Relaxed structures: Fm-3m Al(100) on I4/mmm Ba2ZnN2(001)

9 cells of Al(100) on 4 of Ba2ZnN2(001), with [01-1] along [010]; the film is strained by −1.7% and −1.7% in the plane and +2.1% along its normal. The learned potential PET-MAD placed the film on the substrate, for up to three pairs of terminations. DFT then relaxed up to 6 Å on each side of the interface, with the rest of the substrate held and the rest of the film rigid, and the same atoms of each slab alone.

The interface (Al54Ba32N32Zn16), relaxed in r2SCAN+rVV10:
134
Lattice="8.2916 0 0 0 8.2916 0 0 0 50.4" pbc="T T F"
Ba 0.011 4.144 6.605
Ba 4.156 4.144 6.605
Ba 0.011 8.29 6.605
Ba 4.156 8.29 6.605
N 2.083 2.071 6.992
N 6.229 2.071 6.992
N 2.083 6.216 6.992
N 6.229 6.216 6.992
Zn 2.076 2.073 8.798
Zn 6.222 2.073 8.798
Zn 2.076 6.219 8.798
Zn 6.222 6.219 8.798
N 2.069 2.079 10.615
N 6.215 2.079 10.615
N 2.069 6.224 10.615
N 6.215 6.224 10.615
Ba 4.143 4.145 10.756
Ba 8.289 4.145 10.756
Ba 4.143 8.291 10.756
Ba 8.289 8.291 10.756
Ba 2.073 2.073 13.19
Ba 6.219 2.073 13.19
Ba 2.073 6.219 13.19
Ba 6.219 6.219 13.19
N 0 0 13.371
N 4.146 0 13.371
N 0 4.146 13.371
N 4.146 4.146 13.371
Zn 0 0 15.196
Zn 4.146 0 15.196
Zn 0 4.146 15.196
Zn 4.146 4.146 15.196
N 0 0 17.02
N 4.146 0 17.02
N 0 4.146 17.02
N 4.146 4.146 17.02
Ba 2.073 2.073 17.202
Ba 6.219 2.073 17.202
Ba 2.073 6.219 17.202
Ba 6.219 6.219 17.202
Ba 0 0 19.647
Ba 4.146 0 19.647
Ba 0 4.146 19.647
Ba 4.146 4.146 19.647
N 2.073 2.073 19.829
N 6.219 2.073 19.829
N 2.073 6.219 19.829
N 6.219 6.219 19.829
Zn 2.073 2.073 21.653
Zn 6.219 2.073 21.653
Zn 2.073 6.219 21.653
Zn 6.219 6.219 21.653
N 2.073 2.073 23.477
N 6.219 2.073 23.477
N 2.073 6.219 23.477
N 6.219 6.219 23.477
Ba 0 0 23.659
Ba 4.146 0 23.659
Ba 0 4.146 23.659
Ba 4.146 4.146 23.659
Ba 2.061 2.081 26.135
Ba 2.053 6.234 26.142
Ba 6.21 2.088 26.158
N 0.049 4.083 26.212
N 4.26 4.166 26.158
Ba 6.195 6.221 26.16
N 0.098 8.228 26.163
N 4.158 0.002 26.576
Zn 8.197 0.135 27.953
Zn 4.042 4.097 27.954
Zn 8.223 4.249 28.017
Zn 4.052 0.018 28.382
N 7.782 0.552 29.639
N 3.652 3.866 29.678
N 8.025 4.535 29.777
N 3.867 8.246 30.22
Ba 1.673 2.066 30.294
Ba 6.052 2.594 30.339
Ba 2.121 5.821 30.364
Ba 6.538 6.679 30.399
Al 3.912 0.076 32.005
Al 1.499 0.189 33.558
Al 6.18 0.203 33.639
Al 3.761 2.454 33.551
Al 3.771 6.081 33.648
Al 1.005 2.969 33.677
Al 0.976 5.745 33.7
Al 6.521 5.709 33.739
Al 6.519 2.963 33.75
Al 7.924 1.532 35.597
Al 2.427 4.34 35.587
Al 5.095 4.338 35.615
Al 7.912 7.154 35.607
Al 2.4 1.564 35.721
Al 5.126 1.562 35.733
Al 7.922 4.34 35.662
Al 2.398 7.127 35.731
Al 5.13 7.128 35.739
Al 0.995 0.198 37.624
Al 6.542 0.2 37.627
Al 1.008 2.957 37.584
Al 3.764 2.97 37.623
Al 6.532 2.955 37.581
Al 1.007 5.726 37.582
Al 3.765 5.715 37.627
Al 6.53 5.724 37.579
Al 3.764 0.198 37.655
Al 2.385 1.579 39.602
Al 5.149 1.579 39.602
Al 7.913 1.579 39.602
Al 2.385 4.343 39.602
Al 5.149 4.343 39.602
Al 7.913 4.343 39.602
Al 2.385 7.107 39.602
Al 5.149 7.107 39.602
Al 7.913 7.107 39.602
Al 1.001 0.196 41.647
Al 3.765 0.196 41.647
Al 6.529 0.196 41.647
Al 1.001 2.96 41.647
Al 3.765 2.96 41.647
Al 6.529 2.96 41.647
Al 1.001 5.724 41.647
Al 3.765 5.724 41.647
Al 6.529 5.724 41.647
Al 2.384 1.577 43.702
Al 5.148 1.577 43.702
Al 7.912 1.577 43.702
Al 2.384 4.34 43.702
Al 5.148 4.34 43.702
Al 7.912 4.34 43.702
Al 2.384 7.104 43.702
Al 5.148 7.104 43.702
Al 7.912 7.104 43.702

The strained slab of Fm-3m Al(100) alone (Al54), relaxed in r2SCAN+rVV10:
54
Lattice="8.2916 0 0 0 8.2916 0 0 0 24" pbc="T T F"
Al 1.004 0.199 7.091
Al 3.768 0.199 7.091
Al 6.532 0.199 7.091
Al 1.004 2.963 7.091
Al 3.768 2.963 7.091
Al 6.532 2.963 7.091
Al 1.004 5.726 7.091
Al 3.768 5.726 7.091
Al 6.532 5.726 7.091
Al 2.386 1.581 9.082
Al 5.15 1.581 9.082
Al 7.914 1.581 9.082
Al 2.386 4.345 9.082
Al 5.15 4.345 9.082
Al 7.914 4.345 9.082
Al 2.386 7.109 9.082
Al 5.15 7.109 9.082
Al 7.914 7.109 9.082
Al 1.004 0.199 11.009
Al 3.768 0.199 11.009
Al 6.532 0.199 11.009
Al 1.004 2.963 11.009
Al 3.768 2.963 11.009
Al 6.532 2.963 11.009
Al 1.004 5.727 11.009
Al 3.768 5.727 11.009
Al 6.532 5.727 11.009
Al 2.386 1.581 13.02
Al 5.15 1.581 13.02
Al 7.914 1.581 13.02
Al 2.386 4.345 13.02
Al 5.15 4.345 13.02
Al 7.914 4.345 13.02
Al 2.386 7.109 13.02
Al 5.15 7.109 13.02
Al 7.914 7.109 13.02
Al 1.002 0.198 15.064
Al 3.766 0.198 15.064
Al 6.53 0.198 15.064
Al 1.002 2.962 15.064
Al 3.766 2.962 15.064
Al 6.53 2.962 15.064
Al 1.002 5.726 15.064
Al 3.766 5.726 15.064
Al 6.53 5.726 15.064
Al 2.385 1.579 17.119
Al 5.149 1.579 17.119
Al 7.913 1.579 17.119
Al 2.385 4.343 17.119
Al 5.149 4.343 17.119
Al 7.913 4.343 17.119
Al 2.385 7.106 17.119
Al 5.149 7.106 17.119
Al 7.913 7.106 17.119
